Relaxed structures: P63/mmc Pt2B(0001) on Fm-3m TiN(100)

6 cells of Pt2B(0001) on 5 of TiN(100), with [11-20] along [011]; the film is strained by +2.4% and −1.5% in the plane and −0.2% along its normal. The learned potential PET-MAD placed the film on the substrate, for up to three pairs of terminations. DFT then relaxed up to 6 Å on each side of the interface, with the rest of the substrate held and the rest of the film rigid, and the same atoms of each slab alone.

The interface (18 B, 30 N, 36 Pt and 30 Ti atoms), relaxed in r2SCAN+rVV10:
114
Lattice="2.9929 0 0 0 14.9645 0 0 0 40.32" pbc="T T F"
N 0.001 0 6.993
N 0.001 2.993 6.993
N 0.001 5.985 6.993
N 0.001 8.978 6.993
N 0.001 11.971 6.993
Ti 1.496 1.494 7.176
Ti 1.496 4.487 7.176
Ti 1.496 7.48 7.176
Ti 1.496 10.473 7.176
Ti 1.496 13.466 7.176
N 1.496 1.495 9.157
Ti 2.991 2.991 9.177
N 1.496 4.488 9.157
Ti 2.991 5.984 9.177
N 1.496 7.48 9.157
Ti 2.991 8.977 9.177
N 1.496 10.473 9.157
Ti 2.991 11.969 9.177
N 1.496 13.466 9.157
Ti 2.991 14.962 9.177
N 2.992 -0.001 11.287
Ti 1.494 1.496 11.257
N 2.992 2.992 11.287
Ti 1.494 4.489 11.257
N 2.992 5.984 11.287
Ti 1.494 7.482 11.257
N 2.992 8.977 11.287
Ti 1.494 10.475 11.257
N 2.992 11.97 11.287
Ti 1.494 13.468 11.257
Ti 0 -0.001 13.4
N 1.496 1.496 13.364
Ti 2.991 2.992 13.399
N 1.495 4.489 13.363
Ti 2.992 5.986 13.4
N 1.495 7.482 13.364
Ti 2.991 8.978 13.4
N 1.496 10.474 13.367
Ti 2.992 11.97 13.401
N 1.495 13.468 13.368
Ti 1.498 1.492 15.49
N 0.001 2.992 15.533
Ti 1.497 4.491 15.489
N 2.99 5.986 15.534
Ti 1.492 7.486 15.491
N 0 8.978 15.541
Ti 1.5 10.475 15.489
N 0.001 11.97 15.544
Ti 1.494 13.464 15.489
N 2.992 14.963 15.539
N 1.504 1.503 17.545
N 1.495 4.489 17.546
N 1.488 7.475 17.551
N 1.508 10.468 17.559
N 1.488 13.47 17.568
Ti 0.024 2.989 17.654
Ti 2.97 5.99 17.657
Ti 0.009 8.986 17.666
Ti 0.006 11.968 17.655
Ti 2.977 14.959 17.66
Pt 0.678 0.636 20.249
Pt 0.668 10.804 20.201
Pt 2.243 13.18 20.188
Pt 2.296 3.177 20.282
Pt 0.649 5.779 20.295
Pt 2.304 8.346 20.268
B 0.73 4.043 21.644
B 2.238 11.513 21.63
B 0.673 14 21.647
B 2.235 1.532 21.655
B 2.216 6.547 21.666
B 0.735 9.025 21.678
Pt 0.74 0.755 23.026
Pt 2.215 3.246 23.033
Pt 0.741 5.723 23.042
Pt 2.215 8.217 23.039
Pt 0.747 10.727 23.012
Pt 2.167 13.222 23.009
Pt 2.224 1.49 25.396
Pt 0.728 3.984 25.396
Pt 2.224 6.478 25.396
Pt 0.728 8.972 25.396
Pt 2.224 11.466 25.396
Pt 0.728 13.961 25.396
B 0.729 0.69 26.778
B 2.226 3.184 26.778
B 0.729 5.678 26.778
B 2.226 8.172 26.778
B 0.729 10.666 26.778
B 2.226 13.16 26.778
Pt 2.225 1.488 28.16
Pt 0.729 3.983 28.16
Pt 2.225 6.477 28.16
Pt 0.729 8.971 28.16
Pt 2.225 11.465 28.16
Pt 0.729 13.959 28.16
Pt 0.725 0.704 30.523
Pt 2.221 3.198 30.523
Pt 0.725 5.692 30.523
Pt 2.221 8.186 30.523
Pt 0.725 10.68 30.523
Pt 2.221 13.175 30.523
B 2.22 1.504 31.97
B 0.724 3.998 31.97
B 2.22 6.492 31.97
B 0.724 8.986 31.97
B 2.22 11.48 31.97
B 0.724 13.974 31.97
Pt 0.721 0.704 33.299
Pt 2.218 3.198 33.299
Pt 0.721 5.692 33.299
Pt 2.218 8.186 33.299
Pt 0.721 10.68 33.299
Pt 2.218 13.175 33.299

The strained slab of P63/mmc Pt2B(0001) alone (18 B and 36 Pt atoms), relaxed in r2SCAN+rVV10:
54
Lattice="2.9929 0 0 0 14.9645 0 0 0 26.88" pbc="T T F"
Pt 0.74 0.761 6.902
Pt 2.238 3.255 6.902
Pt 0.742 5.748 6.902
Pt 2.237 8.241 6.901
Pt 0.741 10.735 6.901
Pt 2.236 13.23 6.902
B 2.231 1.544 8.248
B 0.735 4.038 8.248
B 2.231 6.532 8.248
B 0.735 9.026 8.248
B 2.232 11.52 8.247
B 0.736 14.014 8.247
Pt 0.724 0.737 9.702
Pt 2.218 3.232 9.702
Pt 0.722 5.727 9.702
Pt 2.22 8.222 9.702
Pt 0.726 10.716 9.703
Pt 2.223 13.208 9.703
Pt 2.231 1.516 12.06
Pt 0.734 4.011 12.06
Pt 2.231 6.505 12.06
Pt 0.734 8.999 12.06
Pt 2.231 11.493 12.06
Pt 0.734 13.987 12.06
B 0.736 0.716 13.441
B 2.232 3.21 13.441
B 0.736 5.704 13.441
B 2.232 8.198 13.441
B 0.736 10.692 13.441
B 2.232 13.187 13.441
Pt 2.232 1.515 14.823
Pt 0.736 4.009 14.823
Pt 2.232 6.503 14.823
Pt 0.736 8.997 14.823
Pt 2.232 11.491 14.823
Pt 0.736 13.985 14.823
Pt 0.732 0.73 17.186
Pt 2.228 3.225 17.186
Pt 0.732 5.719 17.186
Pt 2.228 8.213 17.186
Pt 0.732 10.707 17.186
Pt 2.228 13.201 17.186
B 2.227 1.53 18.633
B 0.73 4.024 18.633
B 2.227 6.519 18.633
B 0.73 9.013 18.633
B 2.227 11.507 18.633
B 0.73 14.001 18.633
Pt 0.728 0.73 19.962
Pt 2.224 3.224 19.962
Pt 0.728 5.719 19.962
Pt 2.224 8.213 19.962
Pt 0.728 10.707 19.962
Pt 2.224 13.201 19.962
